Relaxed crystal structures

PtGeO4 (P2/m), relaxed in r2SCAN:
{"group": "P2/m", "cell": {"a": 4.512, "b": 3.027, "c": 4.441, "beta": 89.84}, "sites": [["Pt", "1a", 0, 0, 0], ["Ge", "1h", 0.5, 0.5, 0.5], ["O", "2m", 0.3258, 0, 0.3042], ["O", "2n", 0.8108, 0.5, 0.2172]]}

PtGeO4 (I41md), relaxed in r2SCAN:
{"group": "I4_1md", "cell": {"a": 6.335, "c": 6.047}, "sites": [["Pt", "4a", 0, 0, 0], ["Ge", "4a", 0, 0, 0.497], ["O", "8b", 0, 0.3116, 0.988], ["O", "8b", 0, 0.306, 0.5129]]}

PtGeO4 (Fdd2), relaxed in r2SCAN:
{"group": "Fdd2", "cell": {"a": 9.032, "b": 8.881, "c": 6.045}, "sites": [["Pt", "8a", 0, 0, 0], ["Ge", "8a", 0, 0, 0.497], ["O", "16b", 0.1616, 0.1498, 0.988], ["O", "16b", 0.1572, 0.1487, 0.513]]}

GeMoO4 (C2/m), relaxed in r2SCAN:
{"group": "C2/m", "cell": {"a": 9.257, "b": 5.667, "c": 4.647, "beta": 91.66}, "sites": [["Mo", "4g", 0, 0.2163, 0], ["Ge", "4i", 0.2645, 0, 0.4881], ["O", "8j", 0.1526, 0.2418, 0.3095], ["O", "4i", 0.1217, 0, 0.7766], ["O", "4i", 0.4021, 0, 0.2056]]}

GeWO4 (C2/m), relaxed in r2SCAN:
{"group": "C2/m", "cell": {"a": 9.29, "b": 5.661, "c": 4.657, "beta": 91.94}, "sites": [["W", "4g", 0, 0.2148, 0], ["Ge", "4i", 0.2642, 0, 0.488], ["O", "8j", 0.1526, 0.2425, 0.3082], ["O", "4i", 0.1224, 0, 0.7736], ["O", "4i", 0.402, 0, 0.2058]]}

Be2GeO4 (Pnnm), relaxed in r2SCAN:
{"group": "Pnnm", "cell": {"a": 9.898, "b": 4.095, "c": 2.747}, "sites": [["Ge", "2a", 0, 0, 0], ["Be", "4g", 0.3123, 0.9906, 0], ["O", "4g", 0.1767, 0.2549, 0], ["O", "4g", 0.4311, 0.2562, 0]]}
